Relaxed point defects in ZnTe (Pa-3)

Each is one defect in a periodic cell, named by the atoms that it adds and removes. Nearby atoms may have rearranged, and its site needn't be the most stable one. Unless it was free, the lattice is the bulk crystal's, which may come from another functional.

One Te vacancy (Te23Zn24, charge +2), relaxed in r2SCAN+rVV10:
47
Lattice="7.4569 0 -7.4569 0 7.4569 -7.4569 7.4569 7.4569 7.4569" pbc="T T T"
Te 8.532 10.113 -10.171
Zn 6.349 8.597 -10.013
Zn 8.558 4.866 -8.581
Zn 10.025 8.705 -8.563
Te 6.345 6.362 -8.544
Te 10.111 12.233 -6.457
Te 10.071 4.735 -6.41
Te 2.64 4.841 -6.422
Te 8.524 8.52 -6.392
Zn 12.311 13.762 -6.364
Zn 5.649 3.023 -6.275
Zn 4.845 6.361 -6.334
Zn 6.342 10.022 -6.215
Zn 2.621 2.547 -4.908
Zn 8.671 6.328 -4.909
Zn 10.05 10.03 -4.896
Te 4.915 1.053 -4.815
Te 12.262 8.488 -4.806
Te 4.728 8.552 -4.813
Te 13.716 12.174 -4.819
Te 6.351 4.941 -4.725
Zn 10.261 2.842 -4.64
Zn 1.183 5.569 -4.438
Te 10.106 6.366 -2.671
Te 8.518 10.108 -2.69
Te 10.079 13.731 -2.737
Te 1.075 2.647 -2.645
Zn 13.793 8.547 -2.622
Zn 6.27 8.631 -2.585
Zn 12.3 12.304 -2.595
Zn 4.9 4.947 -2.509
Zn 12.381 4.932 -2.518
Te 2.681 6.391 -2.529
Zn 3.015 1.18 -1.821
Zn 8.59 4.884 -1.186
Zn 9.991 8.583 -1.184
Te 12.229 10.072 -1.179
Zn 8.565 12.301 -1.158
Te 4.814 10.135 -1.05
Te 4.919 2.724 -1.042
Te 6.415 6.441 -1.029
Te 6.461 13.909 -1.005
Zn 4.869 6.266 1.14
Te 8.563 8.525 1.065
Zn 6.313 9.953 1.138
Zn 8.594 6.262 2.489
Te 6.366 4.799 2.678

One Te vacancy (Te23Zn24, charge -2), relaxed in r2SCAN+rVV10:
47
Lattice="7.4569 0 -7.4569 0 7.4569 -7.4569 7.4569 7.4569 7.4569" pbc="T T T"
Te 8.613 10.098 -10.228
Zn 6.416 8.676 -10.007
Zn 12.415 12.399 -9.919
Zn 10.034 8.616 -8.643
Te 6.361 6.406 -8.513
Zn 8.614 4.911 -8.45
Te 13.933 13.939 -8.404
Zn 6.677 2.835 -6.506
Te 8.567 8.52 -6.359
Te 10.151 12.24 -6.428
Te 10.062 4.638 -6.323
Te 2.645 4.902 -6.335
Zn 4.921 6.415 -6.223
Zn 12.367 13.816 -6.18
Zn 6.323 9.957 -6.137
Zn 8.34 1.388 -5.63
Zn 2.654 2.64 -4.879
Zn 8.632 6.244 -4.883
Zn 1.233 6.619 -4.867
Zn 10.083 10.044 -4.857
Te 4.954 1.222 -4.848
Te 12.295 8.513 -4.769
Te 4.656 8.594 -4.759
Te 13.91 12.253 -4.774
Te 6.341 4.882 -4.693
Te 10.133 13.747 -2.751
Te 8.531 10.135 -2.655
Te 1.096 2.672 -2.596
Te 2.653 6.331 -2.576
Te 10.117 6.364 -2.613
Zn 6.248 8.551 -2.646
Zn 12.398 12.283 -2.609
Zn 4.902 4.969 -2.483
Zn 13.759 8.645 -2.522
Zn 3.013 1.199 -1.803
Zn 8.574 4.782 -1.196
Zn 10.033 8.608 -1.157
Zn 8.648 12.36 -1.089
Te 4.914 2.722 -0.998
Te 6.432 6.431 -0.96
Te 4.859 10.116 -1.034
Te 12.239 10.151 -1.025
Te 8.594 8.564 1.111
Zn 4.71 6.231 1.162
Zn 6.32 10.04 1.197
Zn 8.59 6.268 2.489
Te 6.359 4.824 2.699

One Te vacancy (Te23Zn24, charge -1, atomic moments summing to 0.5 μB), relaxed in r2SCAN+rVV10:
47
Lattice="7.4569 0 -7.4569 0 7.4569 -7.4569 7.4569 7.4569 7.4569" pbc="T T T"
Zn 8.447 8.925 -12.883
Te 8.606 10.1 -10.203
Zn 6.413 8.68 -9.956
Zn 10.062 8.638 -8.628
Zn 8.628 4.946 -8.489
Te 6.374 6.408 -8.511
Te 13.932 13.931 -8.428
Te 2.66 4.917 -6.353
Te 8.569 8.538 -6.369
Te 10.141 12.244 -6.443
Zn 6.452 2.697 -6.32
Te 10.052 4.644 -6.345
Zn 4.952 6.412 -6.23
Zn 12.349 13.798 -6.24
Zn 6.318 9.979 -6.146
Zn 2.619 2.654 -4.874
Zn 8.661 6.274 -4.904
Zn 1.195 6.523 -4.853
Zn 10.088 10.05 -4.865
Te 4.893 1.151 -4.78
Te 12.305 8.525 -4.794
Te 4.666 8.587 -4.777
Te 13.899 12.271 -4.788
Te 6.377 4.855 -4.718
Zn 6.266 8.574 -2.666
Te 8.554 10.128 -2.654
Te 10.123 13.734 -2.734
Te 1.088 2.679 -2.598
Te 2.665 6.363 -2.598
Te 10.127 6.376 -2.636
Zn 13.779 8.624 -2.562
Zn 12.406 12.304 -2.596
Zn 4.903 4.949 -2.51
Zn 4.953 12.399 -2.491
Zn 2.985 1.19 -1.773
Zn 8.577 4.827 -1.203
Zn 10.057 8.607 -1.152
Te 4.87 10.128 -1.056
Zn 8.629 12.337 -1.093
Te 4.89 2.732 -0.996
Te 6.42 6.44 -0.997
Te 12.29 10.134 -1.026
Zn 4.73 6.232 1.134
Te 8.594 8.563 1.097
Zn 6.336 10.045 1.162
Zn 8.6 6.272 2.494
Te 6.361 4.834 2.68

One Zn vacancy (Te24Zn23, charge -2), relaxed in r2SCAN+rVV10:
47
Lattice="7.4569 0 -7.4569 0 7.4569 -7.4569 7.4569 7.4569 7.4569" pbc="T T T"
Te 8.566 10.123 -10.182
Zn 6.378 8.69 -9.966
Zn 10.011 8.623 -8.665
Zn 8.653 4.961 -8.565
Te 6.376 6.395 -8.535
Te 10.092 4.74 -6.402
Te 2.669 4.811 -6.408
Te 8.531 8.531 -6.405
Te 10.098 12.255 -6.409
Zn 6.401 2.508 -6.305
Zn 4.953 6.364 -6.25
Zn 6.265 9.995 -6.286
Zn 12.323 13.783 -6.295
Zn 1.144 6.383 -4.974
Zn 2.589 2.579 -4.89
Zn 8.624 6.261 -4.931
Zn 10.042 10.032 -4.896
Te 4.828 1.088 -4.778
Te 6.38 4.753 -4.796
Te 4.785 8.534 -4.781
Te 12.273 8.533 -4.803
Te 13.835 12.259 -4.804
Te 1.092 2.686 -2.66
Te 2.632 6.375 -2.721
Zn 6.315 8.551 -2.67
Te 8.547 10.115 -2.671
Te 10.076 13.85 -2.662
Zn 4.866 4.874 -2.576
Zn 12.325 4.893 -2.571
Te 10.061 6.342 -2.644
Zn 13.786 8.636 -2.583
Zn 12.323 12.346 -2.573
Zn 8.533 4.759 -1.164
Zn 10.045 8.583 -1.169
Zn 2.503 1.155 -1.067
Te 4.764 2.649 -1.051
Te 6.377 6.381 -1.062
Te 13.844 6.4 -1.063
Te 4.837 10.094 -1.095
Zn 8.608 12.331 -1.141
Te 12.275 10.108 -1.047
Zn 4.747 6.292 1.086
Te 8.532 8.524 1.063
Zn 6.297 10.037 1.129
Te 1.21 1.207 1.202
Te 6.325 4.817 2.639
Zn 8.571 6.275 2.565

One interstitial Te atom (Te25Zn24, charge -2), relaxed in r2SCAN+rVV10:
49
Lattice="7.4569 0 -7.4569 0 7.4569 -7.4569 7.4569 7.4569 7.4569" pbc="T T T"
Zn 8.217 6.701 -12.047
Zn 6.847 7.959 -10.566
Te 9.633 10.475 -10.346
Zn 11.933 12.112 -10.001
Zn 8.5 4.966 -8.597
Zn 10.178 8.611 -8.536
Te 6.23 6.337 -8.406
Te 8.408 1.078 -6.576
Te 10.015 12.208 -6.393
Te 9.947 4.905 -6.336
Te 8.722 8.446 -6.261
Zn 6.596 9.999 -6.286
Zn 6.226 2.539 -6.186
Te 2.357 4.957 -6.187
Zn 4.753 6.125 -6.232
Zn 12.198 13.822 -6.242
Te 4.924 8.483 -4.964
Zn 2.474 2.63 -4.889
Te 13.63 12.207 -4.753
Te 4.648 1.101 -4.697
Te 6.316 4.745 -4.668
Zn 8.503 6.301 -4.702
Zn 10.063 10.066 -4.734
Te 12.215 8.481 -4.608
Te 0.873 2.743 -2.71
Te 9.956 13.703 -2.671
Te 2.611 6.474 -2.614
Zn 6.186 8.637 -2.579
Te 8.403 10.194 -2.613
Zn 4.727 4.968 -2.526
Te 9.938 6.591 -2.508
Zn 12.255 12.287 -2.512
Zn 13.633 8.61 -2.384
Te 6.838 2.689 -1.493
Zn 2.3 1.019 -1.41
Zn 8.447 4.968 -1.087
Te 13.597 6.29 -1.081
Te 4.132 2.856 -1.048
Te 6.243 6.483 -0.976
Zn 9.871 8.745 -1.03
Zn 8.436 12.382 -1.015
Te 12.115 10.152 -0.904
Te 4.951 10.058 -0.787
Zn 4.739 6.326 1.214
Te 8.453 8.453 1.182
Zn 6.314 9.939 1.383
Zn 2.736 2.46 2.105
Zn 8.455 6.175 2.588
Te 6.206 4.73 2.697

One interstitial Te atom (Te25Zn24, charge -1, atomic moments summing to 0.6 μB), loosely relaxed in r2SCAN+rVV10:
49
Lattice="7.4569 0 -7.4569 0 7.4569 -7.4569 7.4569 7.4569 7.4569" pbc="T T T"
Zn 8.272 6.56 -12.091
Zn 6.687 7.874 -10.542
Te 9.771 10.441 -10.294
Zn 12.034 12.18 -9.993
Zn 8.494 4.929 -8.571
Te 6.232 6.33 -8.418
Zn 10.221 8.588 -8.447
Te 8.363 1.068 -6.472
Zn 6.382 10.038 -6.492
Te 10.021 12.214 -6.366
Te 9.951 4.902 -6.35
Te 8.597 8.483 -6.311
Zn 12.194 13.783 -6.254
Zn 6.191 2.581 -6.185
Te 2.37 4.909 -6.202
Zn 4.701 6.194 -6.238
Te 4.893 8.491 -4.935
Zn 2.445 2.617 -4.812
Zn 9.999 10.032 -4.769
Te 4.656 1.072 -4.721
Te 6.261 4.792 -4.719
Zn 8.488 6.321 -4.749
Te 13.647 12.226 -4.715
Te 12.203 8.523 -4.641
Te 0.904 2.698 -2.632
Te 2.553 6.468 -2.591
Zn 6.181 8.657 -2.576
Te 8.397 10.192 -2.625
Te 9.95 13.74 -2.619
Zn 4.701 4.934 -2.533
Te 9.937 6.567 -2.539
Zn 12.21 12.284 -2.486
Zn 13.623 8.617 -2.41
Te 7.089 2.751 -1.817
Zn 2.367 1.05 -1.271
Te 13.618 6.319 -1.067
Zn 9.861 8.726 -1.058
Te 4.333 2.789 -0.987
Zn 8.456 5.055 -1.025
Te 6.203 6.484 -1.01
Zn 8.424 12.351 -1.027
Te 12.109 10.138 -0.916
Te 4.985 10.087 -0.756
Zn 4.736 6.354 1.212
Te 8.491 8.445 1.196
Zn 6.38 9.954 1.391
Zn 2.706 2.472 2.148
Zn 8.462 6.17 2.625
Te 6.203 4.735 2.664

One interstitial Te atom (Te25Zn24, charge -3, atomic moments summing to 0.5 μB), relaxed in r2SCAN+rVV10:
49
Lattice="7.4569 0 -7.4569 0 7.4569 -7.4569 7.4569 7.4569 7.4569" pbc="T T T"
Zn 8.216 6.715 -12.028
Zn 6.848 7.994 -10.563
Te 9.667 10.487 -10.437
Zn 11.954 12.075 -10.005
Te 6.896 10.115 -8.884
Zn 8.498 4.984 -8.583
Zn 10.136 8.668 -8.562
Te 6.21 6.333 -8.422
Te 8.414 1.072 -6.587
Te 10.033 12.201 -6.398
Te 9.85 5.002 -6.283
Zn 12.182 13.817 -6.255
Zn 6.241 2.524 -6.201
Te 2.364 4.97 -6.183
Zn 4.783 6.118 -6.217
Te 8.751 8.475 -6.237
Zn 6.586 9.969 -6.245
Zn 2.479 2.639 -4.889
Te 4.917 8.447 -4.944
Te 13.62 12.215 -4.763
Te 4.647 1.092 -4.712
Zn 10.108 10.085 -4.702
Te 6.286 4.688 -4.645
Zn 8.358 6.432 -4.588
Te 12.228 8.467 -4.613
Te 0.839 2.781 -2.73
Te 9.945 13.737 -2.677
Te 2.609 6.478 -2.601
Zn 6.33 8.507 -2.649
Te 8.447 10.226 -2.596
Zn 4.71 4.938 -2.505
Te 9.954 6.573 -2.48
Zn 12.224 12.278 -2.527
Zn 13.632 8.61 -2.386
Zn 2.278 1.07 -1.435
Zn 8.459 4.906 -1.11
Te 13.6 6.291 -1.079
Te 4.109 2.854 -0.993
Zn 9.874 8.721 -1.02
Zn 8.449 12.403 -1.003
Te 6.251 6.443 -0.945
Te 4.998 9.987 -0.864
Te 12.112 10.147 -0.903
Zn 4.695 6.301 1.209
Te 8.443 8.463 1.185
Zn 6.285 9.948 1.354
Zn 2.788 2.506 1.991
Zn 8.453 6.164 2.569
Te 6.2 4.729 2.692

One interstitial Zn atom (Te24Zn25, charge +2), loosely relaxed in r2SCAN+rVV10:
49
Lattice="7.4569 0 -7.4569 0 7.4569 -7.4569 7.4569 7.4569 7.4569" pbc="T T T"
Zn 9.913 9.722 -11.888
Zn 6.26 8.424 -10.109
Te 8.388 10.121 -9.943
Zn 8.598 4.922 -8.644
Zn 10.044 8.616 -8.551
Te 6.36 6.36 -8.515
Te 8.472 1.068 -6.41
Te 2.65 4.8 -6.438
Te 10.078 4.944 -6.431
Te 10.114 12.251 -6.4
Zn 6.254 2.664 -6.33
Zn 4.841 6.287 -6.33
Te 8.547 8.48 -6.346
Zn 6.457 10.106 -6.332
Zn 12.327 13.754 -6.349
Zn 2.597 2.586 -4.91
Zn 1.155 6.215 -4.882
Zn 10.064 10.03 -4.893
Te 4.831 1.077 -4.847
Te 6.353 4.821 -4.788
Zn 8.538 6.312 -4.764
Te 4.856 8.558 -4.849
Te 12.295 8.564 -4.797
Te 13.827 12.257 -4.819
Te 1.105 2.708 -2.693
Te 2.618 6.442 -2.684
Te 10.115 6.377 -2.657
Te 8.569 10.137 -2.682
Te 10.102 13.755 -2.741
Zn 4.85 5.033 -2.624
Zn 13.78 8.625 -2.586
Zn 12.364 12.298 -2.596
Zn 6.382 8.69 -2.499
Zn 2.415 0.978 -1.323
Te 4.971 2.747 -1.172
Zn 10.04 8.609 -1.154
Zn 8.581 12.33 -1.168
Zn 8.606 4.988 -1.092
Te 6.382 6.447 -1.082
Te 4.786 10.134 -1.071
Te 12.268 10.109 -1.077
Zn 3.302 2.471 0.699
Zn 4.903 6.378 1.135
Te 8.542 8.545 1.051
Zn 6.324 10.042 1.132
Zn 8.582 6.314 2.512
Te 6.362 4.817 2.633
Zn 4.881 4.88 4.861
Te 6.389 6.392 6.363

One interstitial Zn atom (Te24Zn25, charge +1, atomic moments summing to 0.6 μB), loosely relaxed in r2SCAN+rVV10:
49
Lattice="7.4569 0 -7.4569 0 7.4569 -7.4569 7.4569 7.4569 7.4569" pbc="T T T"
Zn 6.25 8.524 -10.055
Te 8.403 10.09 -10.022
Zn 12.316 12.316 -10.04
Zn 8.538 4.974 -8.782
Te 6.322 6.377 -8.556
Zn 10.025 8.62 -8.55
Te 9.987 5.27 -6.607
Te 2.666 4.794 -6.449
Te 8.51 8.559 -6.367
Te 10.109 12.25 -6.408
Zn 6.318 2.571 -6.329
Zn 4.918 6.204 -6.314
Zn 6.374 10.11 -6.294
Zn 12.315 13.762 -6.332
Zn 1.137 6.252 -4.965
Zn 2.583 2.587 -4.922
Zn 10.059 10.045 -4.887
Te 4.816 1.084 -4.82
Te 6.411 4.723 -4.786
Zn 8.486 6.384 -4.771
Te 5.077 8.38 -4.78
Te 12.294 8.588 -4.79
Te 13.824 12.258 -4.826
Zn 2.618 9.277 -4.317
Te 2.636 6.462 -2.773
Te 1.1 2.696 -2.7
Te 10.1 6.369 -2.672
Te 8.586 10.157 -2.669
Te 10.074 13.808 -2.728
Zn 4.855 4.963 -2.627
Zn 13.783 8.624 -2.578
Zn 12.309 12.301 -2.613
Zn 6.467 8.584 -2.527
Zn 2.568 1.095 -1.276
Zn 10.05 8.599 -1.16
Zn 8.582 12.358 -1.167
Te 4.812 2.718 -1.056
Zn 8.624 4.915 -1.124
Te 6.398 6.374 -1.076
Te 13.816 6.383 -1.092
Te 4.821 10.074 -1.113
Te 12.276 10.108 -1.063
Te 1.044 1.035 0.97
Te 8.531 8.537 1.043
Zn 3.209 2.862 1.074
Zn 4.891 6.44 1.107
Zn 6.312 10.05 1.11
Zn 8.551 6.291 2.515
Te 6.292 4.841 2.631

Te in place of one Zn atom (Te25Zn23, charge +1, atomic moments summing to 0.6 μB), loosely relaxed in r2SCAN+rVV10:
48
Lattice="7.4569 0 -7.4569 0 7.4569 -7.4569 7.4569 7.4569 7.4569" pbc="T T T"
Zn 6.139 8.548 -10.02
Te 8.379 10.094 -9.924
Zn 8.518 4.857 -8.766
Te 6.355 6.358 -8.551
Zn 10.092 8.572 -8.595
Te 10.059 5.036 -6.55
Te 2.625 4.775 -6.409
Zn 4.897 6.119 -6.357
Te 1.046 8.469 -6.441
Te 8.532 8.559 -6.42
Te 10.12 12.262 -6.396
Zn 6.35 2.567 -6.306
Zn 6.323 10.059 -6.316
Zn 12.33 13.759 -6.321
Zn 2.571 2.558 -4.91
Zn 1.131 6.289 -4.908
Zn 8.56 6.379 -4.86
Zn 10.047 10.04 -4.898
Te 4.808 1.086 -4.823
Te 5.061 8.308 -4.8
Te 12.277 8.565 -4.788
Te 13.823 12.253 -4.8
Te 6.433 4.736 -4.746
Te 2.918 10.351 -4.565
Te 1.073 2.621 -2.701
Zn 12.238 4.803 -2.653
Te 2.629 6.379 -2.698
Te 10.074 6.406 -2.655
Te 8.575 10.137 -2.674
Te 10.088 13.823 -2.676
Zn 4.86 4.888 -2.57
Zn 13.745 8.599 -2.572
Zn 12.3 12.301 -2.596
Zn 6.414 8.606 -2.517
Zn 2.568 1.129 -1.168
Zn 8.585 12.339 -1.169
Zn 8.604 4.945 -1.092
Te 6.371 6.383 -1.059
Te 13.81 6.367 -1.09
Zn 10.048 8.626 -1.133
Te 4.828 10.089 -1.06
Te 4.756 2.674 -1.021
Te 12.279 10.11 -1.04
Te 8.517 8.514 1.056
Zn 4.916 6.377 1.166
Zn 6.325 10.043 1.155
Zn 8.603 6.298 2.561
Te 6.371 4.803 2.651

Zn in place of one Te atom (Te23Zn25, charge +2), relaxed in r2SCAN+rVV10:
48
Lattice="7.4569 0 -7.4569 0 7.4569 -7.4569 7.4569 7.4569 7.4569" pbc="T T T"
Te 8.541 10.085 -10.213
Zn 6.369 8.608 -9.985
Zn 8.591 4.898 -8.558
Zn 10.026 8.724 -8.572
Te 6.376 6.378 -8.516
Zn 8.209 1.058 -6.657
Te 10.073 4.707 -6.402
Te 2.657 4.865 -6.41
Te 8.526 8.532 -6.378
Te 10.108 12.243 -6.435
Zn 5.928 2.89 -6.291
Zn 4.893 6.372 -6.298
Zn 12.306 13.747 -6.329
Zn 6.316 10.033 -6.197
Zn 9.822 2.406 -5.088
Zn 2.65 2.557 -4.892
Zn 8.68 6.306 -4.907
Zn 10.061 10.039 -4.889
Te 4.934 1.049 -4.804
Te 12.271 8.507 -4.822
Te 4.688 8.563 -4.825
Te 13.764 12.178 -4.796
Te 6.37 4.892 -4.729
Zn 1.184 5.774 -4.519
Te 10.14 6.375 -2.661
Te 8.534 10.107 -2.681
Te 10.111 13.781 -2.708
Te 1.097 2.638 -2.605
Zn 6.247 8.636 -2.592
Zn 13.781 8.59 -2.645
Zn 12.338 12.329 -2.562
Zn 4.893 4.926 -2.52
Zn 12.396 4.943 -2.508
Te 2.691 6.408 -2.542
Zn 2.91 1.163 -1.54
Zn 8.612 4.876 -1.209
Zn 10.002 8.578 -1.166
Zn 8.599 12.292 -1.158
Te 12.243 10.085 -1.136
Te 4.906 2.712 -1.027
Te 6.412 6.435 -1.042
Te 4.831 10.166 -1.046
Zn 4.873 6.251 1.144
Te 8.58 8.533 1.081
Zn 6.338 9.967 1.129
Zn 8.6 6.283 2.52
Te 6.377 4.818 2.706
Te 6.527 6.522 6.516

Zn in place of one Te atom (Te23Zn25, charge -2), relaxed in r2SCAN+rVV10:
48
Lattice="7.4569 0 -7.4569 0 7.4569 -7.4569 7.4569 7.4569 7.4569" pbc="T T T"
Zn 8.109 8.098 -13.937
Te 8.615 10.046 -10.361
Zn 6.37 8.601 -10.098
Zn 10.028 8.594 -8.711
Zn 8.557 4.876 -8.608
Te 6.333 6.364 -8.575
Te 13.98 13.98 -8.339
Te 10.097 12.243 -6.46
Te 10.09 4.829 -6.439
Zn 4.795 6.326 -6.356
Te 8.543 8.536 -6.437
Zn 6.743 2.669 -6.257
Te 2.611 4.772 -6.319
Zn 6.291 10.032 -6.302
Zn 12.349 13.774 -6.163
Zn 8.617 6.312 -4.886
Zn 1.059 6.424 -4.857
Te 4.706 8.552 -4.864
Zn 10.052 10.041 -4.912
Te 4.895 1.192 -4.845
Zn 2.591 2.539 -4.772
Te 6.357 4.915 -4.787
Te 12.269 8.505 -4.778
Te 13.804 12.136 -4.74
Te 2.643 6.319 -2.677
Zn 6.264 8.619 -2.676
Te 8.534 10.127 -2.69
Te 10.12 13.895 -2.663
Zn 4.908 4.919 -2.555
Te 10.132 6.389 -2.633
Zn 12.224 12.253 -2.593
Te 1.159 2.582 -2.499
Zn 12.412 4.962 -2.491
Zn 13.756 8.719 -2.517
Zn 8.595 4.764 -1.283
Te 4.931 2.698 -1.111
Te 6.424 6.431 -1.076
Zn 10.038 8.652 -1.131
Te 4.837 10.131 -1.067
Zn 8.704 12.349 -1.14
Te 12.235 10.139 -0.975
Zn 2.627 1.236 -0.592
Zn 4.878 6.297 1.127
Te 8.55 8.524 1.108
Zn 6.304 9.999 1.168
Zn 2.215 2.3 1.795
Zn 8.653 6.26 2.597
Te 6.377 4.815 2.698

Zn in place of one Te atom (Te23Zn25, charge +1, atomic moments summing to 0.5 μB), loosely relaxed in r2SCAN+rVV10:
48
Lattice="7.4569 0 -7.4569 0 7.4569 -7.4569 7.4569 7.4569 7.4569" pbc="T T T"
Te 8.523 10.069 -10.228
Zn 6.328 8.558 -10.025
Zn 10.007 8.703 -8.586
Zn 8.562 4.834 -8.548
Te 6.351 6.341 -8.533
Zn 8.485 1.729 -7.039
Te 10.09 4.77 -6.387
Te 2.608 4.852 -6.406
Te 8.516 8.525 -6.39
Te 10.109 12.248 -6.434
Zn 6.354 2.704 -6.317
Zn 4.839 6.331 -6.325
Zn 6.305 10.033 -6.262
Zn 12.332 13.78 -6.308
Zn 2.676 2.54 -4.918
Zn 8.588 6.293 -4.885
Zn 10.04 10.035 -4.893
Te 4.932 1.095 -4.83
Te 6.328 4.865 -4.772
Te 4.724 8.533 -4.83
Te 12.245 8.493 -4.799
Te 13.701 12.139 -4.78
Zn 1.154 5.578 -4.432
Te 10.105 6.374 -2.671
Te 8.523 10.114 -2.677
Te 10.116 13.827 -2.708
Te 1.112 2.603 -2.602
Zn 6.258 8.632 -2.602
Zn 13.717 8.649 -2.58
Zn 4.903 4.919 -2.541
Zn 12.383 4.959 -2.51
Te 2.68 6.371 -2.532
Zn 12.264 12.272 -2.543
Zn 2.839 1.067 -1.174
Zn 8.61 4.855 -1.207
Zn 9.997 8.585 -1.161
Zn 8.588 12.344 -1.19
Te 4.911 2.693 -1.069
Te 6.412 6.425 -1.054
Te 4.807 10.142 -1.062
Te 13.917 6.484 -0.982
Te 12.202 10.101 -1.04
Zn 4.9 6.273 1.141
Te 8.548 8.529 1.089
Zn 6.294 9.949 1.133
Zn 2.537 2.541 2.481
Zn 8.595 6.276 2.536
Te 6.372 4.796 2.692

Zn in place of one Te atom (Te23Zn25, charge -1, atomic moments summing to 0.6 μB), relaxed in r2SCAN+rVV10:
48
Lattice="7.4569 0 -7.4569 0 7.4569 -7.4569 7.4569 7.4569 7.4569" pbc="T T T"
Zn 8.05 8.095 -13.878
Te 8.57 10.057 -10.318
Zn 6.351 8.578 -10.056
Zn 10.023 8.607 -8.698
Zn 8.571 4.881 -8.616
Te 6.35 6.36 -8.545
Te 10.084 4.825 -6.442
Te 8.529 8.539 -6.43
Te 10.099 12.242 -6.44
Zn 6.683 2.74 -6.313
Te 2.645 4.768 -6.349
Zn 4.826 6.336 -6.326
Zn 6.291 10.044 -6.278
Zn 12.362 13.7 -6.205
Te 4.98 1.126 -4.872
Zn 8.624 6.316 -4.884
Zn 1.09 6.36 -4.882
Te 4.653 8.584 -4.88
Zn 10.054 10.031 -4.91
Zn 2.671 2.527 -4.833
Te 6.361 4.908 -4.764
Te 12.278 8.514 -4.797
Te 13.834 12.126 -4.732
Te 2.639 6.338 -2.686
Zn 6.226 8.628 -2.666
Te 8.541 10.107 -2.69
Te 1.154 2.605 -2.561
Te 10.145 6.381 -2.639
Zn 12.254 12.271 -2.572
Te 10.146 13.924 -2.643
Zn 4.875 4.916 -2.54
Zn 13.756 8.689 -2.548
Zn 4.959 12.408 -2.497
Zn 8.598 4.807 -1.259
Zn 8.712 12.323 -1.165
Te 4.891 2.681 -1.081
Te 6.41 6.434 -1.076
Zn 10.039 8.623 -1.135
Te 4.828 10.14 -1.056
Te 12.255 10.124 -0.993
Te 6.542 13.965 -0.899
Zn 2.551 1.32 -0.684
Zn 4.879 6.297 1.132
Te 8.576 8.515 1.107
Zn 6.338 9.995 1.157
Zn 2.143 2.344 1.905
Zn 8.657 6.268 2.613
Te 6.381 4.824 2.701

Te in place of one Zn atom (Te65Zn63, charge +2), relaxed in r2SCAN+rVV10:
128
Lattice="14.9137 0 0 0 14.9137 0 0 0 14.9137" pbc="T T T"
Te 2.619 5.004 0.831
Zn 4.945 13.544 1.032
Te 1.093 1.079 1.087
Te 8.565 1.067 1.067
Te 10.13 4.804 1.072
Te 1.077 8.55 1.067
Te 8.557 8.522 1.076
Te 2.651 12.231 1.081
Te 10.114 12.242 1.093
Zn 6.356 2.559 1.164
Zn 13.712 2.641 1.186
Zn 12.343 6.33 1.178
Zn 4.958 6.362 1.155
Zn 6.344 10.009 1.173
Zn 13.774 10.044 1.187
Zn 12.302 13.75 1.186
Te 5.022 0.814 2.613
Zn 10.018 2.606 2.584
Zn 1.16 6.348 2.567
Zn 8.623 6.295 2.575
Zn 2.58 10.018 2.604
Zn 10.026 10.022 2.619
Zn 1.176 13.691 2.648
Zn 8.628 13.766 2.586
Te 12.233 1.084 2.653
Te 6.369 4.776 2.655
Te 13.866 4.827 2.673
Te 4.817 8.538 2.689
Te 12.263 8.543 2.682
Te 6.431 12.219 2.7
Te 13.84 12.273 2.691
Te 2.792 2.775 2.792
Te 8.537 2.686 4.821
Te 2.647 6.367 4.786
Te 10.117 6.397 4.802
Te 1.067 10.124 4.806
Te 8.548 10.127 4.841
Te 2.672 13.872 4.823
Te 10.112 13.866 4.821
Zn 13.546 1.034 4.94
Zn 4.891 4.891 4.896
Zn 12.34 4.9 4.898
Zn 6.337 8.626 4.908
Zn 13.748 8.632 4.903
Zn 4.895 12.345 4.903
Zn 12.315 12.348 4.91
Zn 6.373 1.142 4.959
Te 0.817 2.619 5.015
Zn 10.011 1.169 6.345
Zn 8.628 4.909 6.338
Zn 2.568 8.627 6.312
Zn 10.054 8.614 6.337
Zn 1.173 12.342 6.311
Zn 8.632 12.356 6.346
Zn 2.554 1.163 6.355
Te 4.781 2.643 6.365
Te 12.222 2.694 6.435
Zn 1.125 4.961 6.361
Te 6.39 6.392 6.395
Te 13.822 6.42 6.406
Te 4.803 10.117 6.399
Te 12.26 10.134 6.419
Te 6.397 13.834 6.42
Te 13.833 13.804 6.447
Te 2.684 4.809 8.526
Te 1.069 8.539 8.536
Te 8.527 8.516 8.534
Te 2.668 12.26 8.538
Te 1.066 1.066 8.56
Te 8.525 1.068 8.558
Zn 6.292 2.561 8.625
Zn 13.754 2.573 8.636
Te 10.127 4.826 8.552
Zn 4.905 6.333 8.63
Zn 12.349 6.338 8.642
Zn 6.328 10.033 8.62
Zn 13.757 10.064 8.647
Te 10.129 12.258 8.56
Zn 4.894 13.748 8.635
Zn 12.342 13.749 8.664
Zn 2.606 2.579 10.016
Zn 10.021 2.605 10.039
Zn 1.162 6.306 10.014
Zn 2.609 10.026 10.021
Zn 10.022 10.023 10.026
Te 4.805 1.065 10.136
Te 12.239 1.081 10.13
Te 6.39 4.79 10.119
Te 13.854 4.808 10.12
Zn 8.61 6.311 10.062
Te 4.826 8.542 10.14
Te 12.257 8.556 10.14
Te 6.411 12.25 10.128
Zn 1.181 13.761 10.057
Zn 8.635 13.751 10.073
Te 13.872 12.294 10.187
Te 1.085 2.647 12.234
Te 2.694 6.423 12.225
Te 1.088 10.119 12.246
Zn 6.325 1.173 12.346
Zn 13.752 1.181 12.308
Te 8.546 2.673 12.275
Zn 4.901 4.892 12.348
Zn 12.347 4.909 12.336
Te 10.132 6.41 12.262
Zn 13.751 8.667 12.347
Te 8.556 10.13 12.264
Zn 4.91 12.311 12.346
Te 2.692 13.832 12.279
Te 10.189 13.874 12.3
Zn 6.345 8.63 12.358
Zn 12.422 12.42 12.422
Zn 1.037 4.931 13.555
Zn 2.649 1.174 13.696
Zn 10.077 1.185 13.766
Zn 8.631 4.899 13.756
Te 6.413 6.397 13.839
Te 13.809 6.448 13.843
Zn 2.588 8.629 13.757
Zn 10.072 8.641 13.76
Zn 1.181 12.302 13.752
Zn 8.663 12.344 13.752
Te 6.445 13.832 13.802
Te 4.828 2.671 13.871
Te 12.29 2.694 13.85
Te 4.822 10.112 13.87
Te 12.3 10.187 13.882
Te 14.01 14.017 14.021
